Relaxed crystal structures

KOsCl6 (R-3), relaxed in r2SCAN+rVV10:
{"group": "R-3", "cell": {"a": 9.184, "c": 8.189}, "sites": [["K", "3a", 0, 0, 0], ["Os", "3b", 0, 0, 0.5], ["Cl", "18f", 0.0539, 0.2253, 0.6643]]}

KOsO3 (R-3), relaxed in r2SCAN+rVV10:
{"group": "R-3", "cell": {"a": 5.363, "c": 17.593}, "sites": [["K", "6c", 0, 0, 0.3579], ["Os", "6c", 0, 0, 0.1647], ["O", "18f", 0.3291, 0.0542, 0.2265]]}

K2OsF6 (P-3m1), relaxed in r2SCAN+rVV10:
{"group": "P-3m1", "cell": {"a": 5.817, "c": 4.381}, "sites": [["K", "2d", "1/3", "2/3", 0.7128], ["Os", "1a", 0, 0, 0], ["F", "6i", 0.1667, 0.8333, 0.2257]]}

K2OsO2F4 (I4/mmm), relaxed in r2SCAN+rVV10:
{"group": "I4/mmm", "cell": {"a": 5.968, "c": 7.725}, "sites": [["K", "4d", 0, 0.5, 0.25], ["Os", "2a", 0, 0, 0], ["O", "4e", 0, 0, 0.2246], ["F", "8h", 0.234, 0.234, 0]]}

K2BaOs4O12 (R-3), relaxed in r2SCAN+rVV10:
{"group": "R-3", "cell": {"a": 5.334, "c": 34.259}, "sites": [["Ba", "3a", 0, 0, 0], ["K", "6c", 0, 0, 0.1539], ["Os", "6c", 0, 0, 0.4145], ["Os", "6c", 0, 0, 0.2532], ["O", "18f", 0.3931, 0.0023, 0.1118], ["O", "18f", 0.6182, -0.0019, 0.0505]]}

K2OsO4 (Pbam), relaxed in r2SCAN+rVV10:
{"group": "Pbam", "cell": {"a": 6.276, "b": 10.278, "c": 3.217}, "sites": [["K", "4h", 0.0566, 0.3291, 0.5], ["Os", "2a", 0, 0, 0], ["O", "4h", 0.1814, 0.0485, 0.5], ["O", "4g", 0.3849, 0.3419, 0]]}

K2OsO4 (Amm2), relaxed in r2SCAN+rVV10:
{"group": "Amm2", "cell": {"a": 7.57, "b": 9.918, "c": 5.799}, "sites": [["K", "4d", 0, 0.1593, 0], ["K", "4e", 0.5, 0.1742, 0.0559], ["Os", "4c", 0.2492, 0, 0.5205], ["O", "2a", 0, 0, 0.6082], ["O", "2b", 0.5, 0, 0.4419], ["O", "4c", 0.2931, 0, 0.8243], ["O", "8f", 0.2275, 0.1561, 0.3651]]}

K2RuOsO6 (R3), relaxed in r2SCAN+rVV10:
{"group": "R3", "cell": {"a": 5.338, "c": 17.589}, "sites": [["K", "3a", 0, 0, 0.3579], ["K", "3a", 0, 0, 0.6418], ["Os", "3a", 0, 0, 0.1643], ["Ru", "3a", 0, 0, 0.8347], ["O", "9b", 0.3263, 0.0542, 0.2261], ["O", "9b", 0.6675, 0.9418, 0.7727]]}

KNaRuOsO6 (R-3), relaxed in r2SCAN+rVV10:
{"group": "R-3", "cell": {"a": 5.302, "c": 32.837}, "sites": [["K", "6c", 0, 0, 0.1795], ["Na", "6c", 0, 0, 0.3195], ["Ru", "6c", 0, 0, 0.0757], ["Os", "6c", 0, 0, 0.412], ["O", "18f", 0.6694, 0.9415, 0.1097], ["O", "18f", 0.6571, 0.7095, 0.0455]]}

KNaRuOsO6 (R-3), relaxed in r2SCAN+rVV10:
{"group": "R-3", "cell": {"a": 12.879, "c": 16.134}, "sites": [["Na", "3a", 0, 0, 0], ["Na", "9e", 0.5, 0, 0], ["Na", "6c", 0, 0, 0.4115], ["K", "18f", 0.899, 0.7962, 0.1995], ["Os", "18f", 0.7416, 0.1168, 0.3708], ["Ru", "18f", 0.928, 0.2104, 0.4627], ["O", "18f", 0.2181, 0.1143, 0.3641], ["O", "18f", 0.7749, 0.888, 0.1334], ["O", "18f", 0.743, 0.551, 0.299], ["O", "18f", 0.923, 0.7891, 0.5384], ["O", "18f", 0.3551, 0.3539, 0.1066], ["O", "18f", 0.9803, 0.317, 0.0579]]}

KNaRuOsO6 (P63mc), relaxed in r2SCAN+rVV10:
{"group": "P6_3mc", "cell": {"a": 5.603, "c": 9.48}, "sites": [["Na", "2a", 0, 0, 0.01], ["K", "2b", "1/3", "2/3", 0.3534], ["Os", "2b", "1/3", "2/3", 0.7156], ["Ru", "2b", "1/3", "2/3", 1.0038], ["O", "6c", 0.5023, 0.4977, 0.111], ["O", "6c", 0.1874, 0.8126, 0.8592]]}
